Relaxed structures: R-3m LiRhO2(10-14) on I-42d CuGaSe2(101)

4 cells of LiRhO2(10-14) on 2 of CuGaSe2(101), with [20-2-1] along [010]; the film is strained by +2.0% and −4.0% in the plane and +1.0% along its normal. The learned potential PET-MAD placed the film on the substrate, for up to three pairs of terminations. DFT then relaxed up to 6 Å on each side of the interface, with the rest of the substrate held and the rest of the film rigid, and the same atoms of each slab alone.

The interface (20 Cu, 20 Ga, 36 Li, 72 O, 36 Rh and 40 Se atoms), relaxed in r2SCAN+rVV10:
224
Lattice="5.5943 0 0 0 12.3769 0 0 0 56" pbc="T T F"
Se 3.815 1.667 6.648
Se 1.018 7.855 6.648
Cu 5.514 0.382 7.338
Cu 2.717 6.571 7.338
Cu 5.272 2.949 7.934
Cu 2.475 9.137 7.934
Se 4.3 5.226 8.231
Se 1.503 11.415 8.231
Ga 2.882 1.01 8.74
Ga 0.085 7.199 8.74
Se 1.42 2.841 9.485
Se 4.217 9.029 9.485
Ga 2.802 4.752 10.081
Ga 0.004 10.941 10.081
Se 4.192 0.419 10.72
Se 1.395 6.607 10.72
Cu 5.589 2.265 11.323
Cu 2.792 8.454 11.323
Se 4.217 4.126 11.947
Se 1.42 10.314 11.947
Cu 0 5.989 12.57
Cu 2.797 12.177 12.57
Se 1.399 1.654 13.175
Se 4.196 7.842 13.175
Ga 2.797 3.527 13.818
Ga 0 9.715 13.818
Se 1.377 5.39 14.442
Se 4.174 11.579 14.442
Ga 0 1.065 15.065
Ga 2.797 7.253 15.065
Se 4.196 2.938 15.709
Se 1.399 9.126 15.709
Cu 0 4.791 16.313
Cu 2.797 10.98 16.313
Se 1.42 0.466 16.937
Se 4.217 6.654 16.937
Cu 2.797 2.329 17.561
Cu 0 8.518 17.561
Se 1.399 4.183 18.165
Se 4.196 10.371 18.165
Ga 2.797 6.055 18.808
Ga 0 12.244 18.808
Se 4.174 1.73 19.432
Se 1.377 7.919 19.432
Ga 0 3.593 20.056
Ga 2.797 9.782 20.056
Se 4.196 5.466 20.699
Se 1.399 11.655 20.699
Cu 2.797 1.131 21.303
Cu 0 7.32 21.303
Se 1.42 2.994 21.927
Se 4.217 9.183 21.927
Cu 2.797 4.858 22.551
Cu 0 11.046 22.551
Se 4.196 0.523 23.155
Se 1.399 6.711 23.155
Ga 0 2.396 23.798
Ga 2.797 8.584 23.798
Se 4.174 4.259 24.422
Se 1.377 10.447 24.422
Ga 0 6.122 25.046
Ga 2.797 12.31 25.046
Se 1.372 1.771 25.725
Se 4.25 8.031 25.651
Cu 2.805 3.609 26.307
Cu 0.045 9.894 26.364
Se 1.41 5.503 26.833
Se 4.204 11.738 26.93
Cu 2.849 7.349 27.442
Cu 0.092 1.12 27.694
Se 1.529 9.2 28.102
Se 4.168 2.91 28.173
Ga 5.341 4.943 28.562
Ga 2.901 11.05 28.902
Se 4.109 6.777 29.369
Se 1.387 0.633 29.699
Ga 0.318 8.245 30.05
Ga 2.603 2.667 30.074
Se 1.548 4.781 30.074
Se 4.722 10.414 30.284
O 2.571 2.712 32.004
Rh 1.103 1.178 32.267
Rh 1.048 7.473 32.29
Rh 1.176 4.391 32.369
O 5.417 2.841 32.461
Li 3.886 4.482 32.527
O 2.398 6.002 32.544
Li 3.711 7.519 32.453
O 2.29 9.019 32.492
Rh 0.978 10.533 32.466
O 2.339 12 32.511
Li 3.79 1.104 32.572
O 5.382 5.838 32.579
Li 3.642 10.474 32.557
O 5.297 12.157 32.609
O 5.252 8.913 32.669
O 0.996 1.311 34.351
Rh 5.222 2.806 34.502
O 0.976 4.329 34.507
Li 2.383 5.942 34.545
O 0.976 10.532 34.471
Li 2.409 12.088 34.532
O 3.871 1.248 34.64
O 3.86 4.338 34.636
Rh 5.225 5.892 34.59
O 0.925 7.441 34.614
Li 2.366 8.913 34.552
Rh 5.214 8.983 34.647
Rh 5.243 12.111 34.596
Li 2.364 2.825 34.672
O 3.871 7.449 34.69
O 3.893 10.569 34.681
O 5.048 2.797 36.596
Rh 3.696 1.257 36.697
Li 0.893 4.346 36.67
Rh 3.696 4.345 36.695
O 5.036 5.893 36.656
Li 0.894 7.434 36.712
Rh 3.694 7.443 36.724
O 5.042 8.999 36.717
Rh 3.694 10.546 36.718
O 5.052 12.09 36.68
Li 0.862 1.262 36.771
O 2.335 2.797 36.769
O 2.345 5.891 36.782
O 2.343 8.997 36.782
Li 0.873 10.543 36.785
O 2.335 12.093 36.775
O 3.529 1.256 38.762
Rh 2.176 2.803 38.828
Li 4.973 2.805 38.828
O 3.529 4.351 38.762
Rh 2.176 5.897 38.828
Li 4.973 5.899 38.828
O 3.529 7.445 38.762
Rh 2.176 8.992 38.828
Li 4.973 8.993 38.828
O 3.529 10.539 38.762
Rh 2.176 12.086 38.828
Li 4.973 12.088 38.828
O 0.82 1.255 38.891
O 0.82 4.35 38.891
O 0.82 7.444 38.891
O 0.82 10.538 38.891
Rh 0.659 1.256 40.948
Li 3.457 1.258 40.949
O 2.013 2.804 40.882
Rh 0.659 4.35 40.948
Li 3.457 4.352 40.949
O 2.013 5.898 40.882
Rh 0.659 7.444 40.948
Li 3.457 7.446 40.949
O 2.013 8.992 40.882
Rh 0.659 10.539 40.948
Li 3.457 10.54 40.949
O 2.013 12.086 40.882
O 4.898 2.802 41.012
O 4.898 5.897 41.012
O 4.898 8.991 41.012
O 4.898 12.085 41.012
O 0.497 1.256 43.003
O 0.497 4.351 43.003
O 0.497 7.445 43.003
O 0.497 10.539 43.003
O 3.381 1.255 43.133
Li 1.94 2.805 43.069
Rh 4.737 2.803 43.069
O 3.381 4.35 43.133
Li 1.94 5.899 43.069
Rh 4.737 5.897 43.069
O 3.381 7.444 43.133
Li 1.94 8.993 43.069
Rh 4.737 8.992 43.069
O 3.381 10.538 43.133
Li 1.94 12.088 43.069
Rh 4.737 12.086 43.069
Li 0.428 1.257 45.106
O 4.571 2.801 45.126
Li 0.428 4.351 45.106
O 4.571 5.895 45.126
Li 0.428 7.445 45.106
O 4.571 8.99 45.126
Li 0.428 10.539 45.106
O 4.571 12.084 45.126
Rh 3.211 1.255 45.178
O 1.852 2.801 45.207
Rh 3.211 4.349 45.178
O 1.852 5.895 45.207
Rh 3.211 7.443 45.178
O 1.852 8.989 45.207
Rh 3.211 10.537 45.178
O 1.852 12.083 45.207
O 3.012 1.252 47.215
O 3.012 4.347 47.215
O 3.012 7.441 47.215
O 3.012 10.535 47.215
Rh 1.664 2.8 47.292
Rh 1.664 5.894 47.292
Rh 1.664 8.989 47.292
Rh 1.664 12.083 47.292
O 0.325 1.25 47.432
Li 4.434 2.805 47.366
O 0.325 4.345 47.432
Li 4.434 5.899 47.366
O 0.325 7.439 47.432
Li 4.434 8.993 47.366
O 0.325 10.533 47.432
Li 4.434 12.087 47.366
O 1.546 2.795 49.333
O 1.546 5.889 49.333
O 1.546 8.984 49.333
O 1.546 12.078 49.333
Rh 0.161 1.251 49.413
Li 3.057 1.262 49.377
O 4.446 2.797 49.376
Rh 0.161 4.345 49.413
Li 3.057 4.356 49.377
O 4.446 5.891 49.376
Rh 0.161 7.439 49.413
Li 3.057 7.45 49.377
O 4.446 8.986 49.376
Rh 0.161 10.533 49.413
Li 3.057 10.544 49.377
O 4.446 12.08 49.376

The strained slab of R-3m LiRhO2(10-14) alone (36 Li, 72 O and 36 Rh atoms), relaxed in r2SCAN+rVV10:
144
Lattice="5.5943 0 0 0 12.3769 0 0 0 30.24" pbc="T T F"
Rh 1.181 1.262 6.624
O 2.474 2.809 6.637
Rh 1.181 4.356 6.624
O 2.474 5.903 6.637
Rh 1.181 7.45 6.624
O 2.474 8.997 6.637
Rh 1.181 10.544 6.624
O 2.474 12.091 6.637
Li 3.872 1.278 6.674
O 5.376 2.808 6.716
Li 3.871 4.374 6.674
O 5.376 5.902 6.716
Li 3.871 7.468 6.675
O 5.376 8.997 6.716
Li 3.871 10.56 6.675
O 5.376 12.091 6.716
O 0.989 1.262 8.596
O 0.989 4.356 8.596
O 0.989 7.451 8.596
O 0.989 10.545 8.596
Li 2.485 2.813 8.669
Rh 5.253 2.809 8.745
Li 2.484 5.907 8.671
Rh 5.253 5.904 8.745
Li 2.483 9.001 8.671
Rh 5.253 8.998 8.745
Li 2.484 12.096 8.67
Rh 5.253 12.092 8.745
O 3.911 1.262 8.844
O 3.911 4.356 8.844
O 3.911 7.451 8.844
O 3.911 10.545 8.844
O 5.071 2.81 10.831
O 5.071 5.904 10.831
O 5.071 8.998 10.831
O 5.071 12.093 10.831
Rh 3.716 1.263 10.882
O 2.358 2.81 10.947
Rh 3.716 4.357 10.882
O 2.358 5.904 10.947
Rh 3.716 7.451 10.882
O 2.358 8.998 10.947
Rh 3.716 10.546 10.882
O 2.358 12.093 10.947
Li 0.891 1.265 10.958
Li 0.891 4.359 10.958
Li 0.891 7.453 10.959
Li 0.891 10.548 10.958
O 3.546 1.263 12.934
O 3.546 4.357 12.934
O 3.546 7.452 12.934
O 3.546 10.546 12.934
Rh 2.192 2.81 13
Li 4.989 2.812 13.001
Rh 2.192 5.904 13
Li 4.989 5.906 13.001
Rh 2.192 8.998 13
Li 4.989 9 13.001
Rh 2.192 12.092 13
Li 4.989 12.094 13.001
O 0.836 1.262 13.064
O 0.836 4.356 13.064
O 0.836 7.451 13.064
O 0.836 10.545 13.064
Rh 0.676 1.263 15.121
Li 3.473 1.264 15.121
O 2.03 2.81 15.055
Rh 0.676 4.357 15.121
Li 3.473 4.359 15.121
O 2.03 5.905 15.055
Rh 0.676 7.451 15.121
Li 3.473 7.453 15.121
O 2.03 8.999 15.055
Rh 0.676 10.545 15.121
Li 3.473 10.547 15.121
O 2.03 12.093 15.055
O 4.914 2.809 15.185
O 4.914 5.904 15.185
O 4.914 8.998 15.185
O 4.914 12.092 15.185
O 0.513 1.263 17.176
Li 1.957 2.812 17.242
Rh 4.754 2.81 17.242
O 0.513 4.357 17.176
Li 1.957 5.906 17.242
Rh 4.754 5.904 17.242
O 0.513 7.452 17.176
Li 1.957 9 17.242
Rh 4.754 8.998 17.242
O 0.513 10.546 17.176
Li 1.957 12.094 17.242
Rh 4.754 12.092 17.242
O 3.398 1.262 17.306
O 3.398 4.356 17.306
O 3.398 7.451 17.306
O 3.398 10.545 17.306
Li 0.445 1.264 19.279
O 4.588 2.808 19.299
Li 0.445 4.358 19.279
O 4.588 5.902 19.299
Li 0.445 7.452 19.279
O 4.588 8.996 19.299
Li 0.445 10.546 19.279
O 4.588 12.091 19.299
Rh 3.227 1.262 19.351
O 1.868 2.808 19.38
Rh 3.227 4.356 19.351
O 1.868 5.902 19.38
Rh 3.227 7.45 19.351
O 1.868 8.996 19.38
Rh 3.227 10.544 19.351
O 1.868 12.09 19.38
O 3.028 1.259 21.388
O 3.028 4.353 21.388
O 3.028 7.448 21.388
O 3.028 10.542 21.388
Rh 1.68 2.807 21.465
Li 4.451 2.812 21.539
Rh 1.68 5.901 21.465
Li 4.451 5.906 21.539
Rh 1.68 8.995 21.465
Li 4.451 9 21.539
Rh 1.68 12.09 21.465
Li 4.451 12.094 21.539
O 0.342 1.257 21.605
O 0.342 4.351 21.605
O 0.342 7.446 21.605
O 0.342 10.54 21.605
Li 3.074 1.268 23.55
O 1.562 2.802 23.505
O 4.463 2.804 23.549
Li 3.074 4.363 23.55
O 1.562 5.896 23.505
O 4.463 5.898 23.549
Li 3.074 7.457 23.55
O 1.562 8.99 23.505
O 4.463 8.992 23.549
Li 3.074 10.551 23.55
O 1.562 12.085 23.505
O 4.463 12.087 23.549
Rh 0.177 1.258 23.586
Rh 0.177 4.352 23.586
Rh 0.177 7.446 23.586
Rh 0.177 10.54 23.586

The interface (20 Cu, 20 Ga, 36 Li, 72 O, 36 Rh and 40 Se atoms), relaxed in r2SCAN+rVV10:
224
Lattice="5.5943 0 0 0 12.3769 0 0 0 56" pbc="T T F"
Se 4.212 5.305 6.534
Se 1.415 11.493 6.534
Se 1.314 2.914 7.545
Se 4.111 9.103 7.545
Ga 2.404 0.838 7.722
Ga 5.201 7.027 7.722
Ga 2.785 4.657 8.319
Ga 5.582 10.845 8.319
Se 4.281 0.423 9.098
Se 1.484 6.612 9.098
Cu 0.112 2.336 9.539
Cu 2.91 8.524 9.539
Se 4.198 4.105 10.236
Se 1.401 10.294 10.236
Cu 5.562 5.978 10.851
Cu 2.765 12.167 10.851
Se 1.393 1.666 11.469
Se 4.191 7.855 11.469
Ga 2.797 3.527 12.111
Ga 0 9.715 12.111
Se 1.377 5.39 12.734
Se 4.174 11.579 12.734
Ga 0 1.065 13.358
Ga 2.797 7.253 13.358
Se 4.196 2.938 14.001
Se 1.399 9.126 14.001
Cu 0 4.791 14.606
Cu 2.797 10.98 14.606
Se 1.42 0.466 15.229
Se 4.217 6.654 15.229
Cu 2.797 2.329 15.853
Cu 0 8.518 15.853
Se 1.399 4.183 16.458
Se 4.196 10.371 16.458
Ga 2.797 6.055 17.101
Ga 0 12.244 17.101
Se 4.174 1.73 17.725
Se 1.377 7.919 17.725
Ga 0 3.593 18.348
Ga 2.797 9.782 18.348
Se 4.196 5.466 18.991
Se 1.399 11.655 18.991
Cu 2.797 1.131 19.596
Cu 0 7.32 19.596
Se 1.42 2.994 20.22
Se 4.217 9.183 20.22
Cu 2.797 4.858 20.843
Cu 0 11.046 20.843
Se 4.196 0.523 21.448
Se 1.399 6.711 21.448
Ga 0 2.396 22.091
Ga 2.797 8.584 22.091
Se 4.174 4.259 22.715
Se 1.377 10.447 22.715
Ga 0 6.122 23.339
Ga 2.797 12.31 23.339
Se 1.399 1.806 23.982
Se 4.196 7.995 23.982
Cu 2.797 3.66 24.586
Cu 0 9.848 24.586
Se 1.42 5.523 25.21
Se 4.217 11.711 25.21
Cu 5.592 1.178 25.804
Cu 2.802 7.388 25.84
Se 4.219 3.062 26.366
Se 1.411 9.236 26.45
Ga 5.576 4.931 27.054
Ga 2.81 11.099 27.106
Se 1.375 0.609 27.657
Se 4.242 6.818 27.681
Ga 2.812 2.475 28.204
Ga 0.077 8.68 28.422
Se 1.318 4.251 28.96
Se 4.38 10.676 28.956
Cu 2.563 6.184 29.148
Cu 5.39 0.451 29.375
Se 1.638 8.059 30.118
Se 3.751 1.843 30.234
Cu 0.079 3.175 30.614
Cu 3.198 9.787 30.662
O 0.508 0.238 32.51
Rh 1.881 1.754 32.452
O 0.446 3.245 32.502
Rh 1.668 4.869 32.522
Rh 1.583 7.948 32.525
Rh 1.711 11.048 32.517
Li 4.51 5.004 32.644
O 0.307 6.375 32.634
O 3.004 6.438 32.644
Li 4.562 7.865 32.632
O 3.063 9.418 32.588
O 0.347 9.571 32.62
O 3.184 0.176 32.671
Li 4.726 1.659 32.748
O 3.128 3.396 32.673
Li 4.695 11.152 32.656
O 1.822 1.766 34.483
O 1.841 4.867 34.516
O 1.899 11.046 34.504
Li 0.441 0.24 34.648
Li 0.39 3.31 34.611
Li 0.379 6.413 34.633
O 1.847 7.973 34.606
Li 0.392 9.484 34.618
Rh 3.2 0.222 34.678
Rh 3.175 3.326 34.677
Rh 3.173 6.414 34.675
Rh 3.211 9.503 34.66
O 4.531 1.781 34.769
O 4.523 4.852 34.771
O 4.526 7.946 34.774
O 4.562 11.078 34.766
O 3.362 9.519 36.717
O 3.363 0.234 36.769
Rh 4.723 1.775 36.812
O 3.362 3.31 36.774
Rh 4.715 4.863 36.809
O 3.361 6.409 36.753
Li 1.907 7.957 36.772
Rh 4.712 7.96 36.81
Rh 4.722 11.06 36.807
O 0.489 0.223 36.871
Li 1.959 1.783 36.889
O 0.484 3.322 36.873
Li 1.952 4.863 36.892
O 0.471 6.413 36.876
O 0.476 9.511 36.874
Li 1.957 11.06 36.897
Rh 0.645 0.226 38.928
Li 3.442 0.228 38.928
O 4.886 1.774 38.862
Rh 0.645 3.32 38.928
Li 3.442 3.322 38.928
O 4.886 4.868 38.862
Rh 0.645 6.415 38.928
Li 3.442 6.416 38.928
O 4.886 7.962 38.862
Rh 0.645 9.509 38.928
Li 3.442 9.511 38.928
O 4.886 11.057 38.862
O 2.001 1.773 38.992
O 2.001 4.867 38.992
O 2.001 7.961 38.992
O 2.001 11.055 38.992
O 0.808 0.227 40.983
Rh 2.161 1.773 41.049
Li 4.959 1.775 41.049
O 0.808 3.321 40.983
Rh 2.161 4.867 41.049
Li 4.959 4.869 41.049
O 0.808 6.415 40.983
Rh 2.161 7.962 41.049
Li 4.959 7.963 41.049
O 0.808 9.509 40.983
Rh 2.161 11.056 41.049
Li 4.959 11.058 41.049
O 3.518 0.226 41.113
O 3.518 3.32 41.113
O 3.518 6.414 41.113
O 3.518 9.508 41.113
O 2.324 1.774 43.104
O 2.324 4.868 43.104
O 2.324 7.962 43.104
O 2.324 11.057 43.104
Li 0.881 0.228 43.17
Rh 3.678 0.226 43.17
O 5.034 1.773 43.233
Li 0.881 3.322 43.17
Rh 3.678 3.32 43.17
O 5.034 4.867 43.233
Li 0.881 6.416 43.17
Rh 3.678 6.415 43.17
O 5.034 7.961 43.233
Li 0.881 9.511 43.17
Rh 3.678 9.509 43.17
O 5.034 11.055 43.233
O 3.844 0.224 45.227
Li 2.392 1.774 45.207
O 3.844 3.318 45.227
Li 2.392 4.868 45.207
O 3.844 6.413 45.227
Li 2.392 7.963 45.207
O 3.844 9.507 45.227
Li 2.392 11.057 45.207
O 0.969 0.224 45.307
Rh 5.205 1.772 45.279
O 0.969 3.318 45.307
Rh 5.205 4.866 45.279
O 0.969 6.412 45.307
Rh 5.205 7.96 45.279
O 0.969 9.507 45.307
Rh 5.205 11.055 45.279
O 5.404 1.77 47.316
O 5.404 4.864 47.316
O 5.404 7.958 47.316
O 5.404 11.052 47.316
Rh 1.157 0.223 47.393
Rh 1.157 3.317 47.393
Rh 1.157 6.412 47.393
Rh 1.157 9.506 47.393
Li 3.981 0.228 47.466
O 2.496 1.768 47.533
Li 3.981 3.322 47.466
O 2.496 4.862 47.533
Li 3.981 6.416 47.466
O 2.496 7.956 47.533
Li 3.981 9.511 47.466
O 2.496 11.05 47.533
O 1.275 0.218 49.433
O 1.275 3.312 49.433
O 1.275 6.407 49.433
O 1.275 9.501 49.433
O 3.969 0.22 49.476
Rh 2.66 1.768 49.514
Li 5.358 1.779 49.477
O 3.969 3.314 49.476
Rh 2.66 4.862 49.514
Li 5.358 4.873 49.477
O 3.969 6.409 49.476
Rh 2.66 7.957 49.514
Li 5.358 7.967 49.477
O 3.969 9.503 49.476
Rh 2.66 11.051 49.514
Li 5.358 11.062 49.477
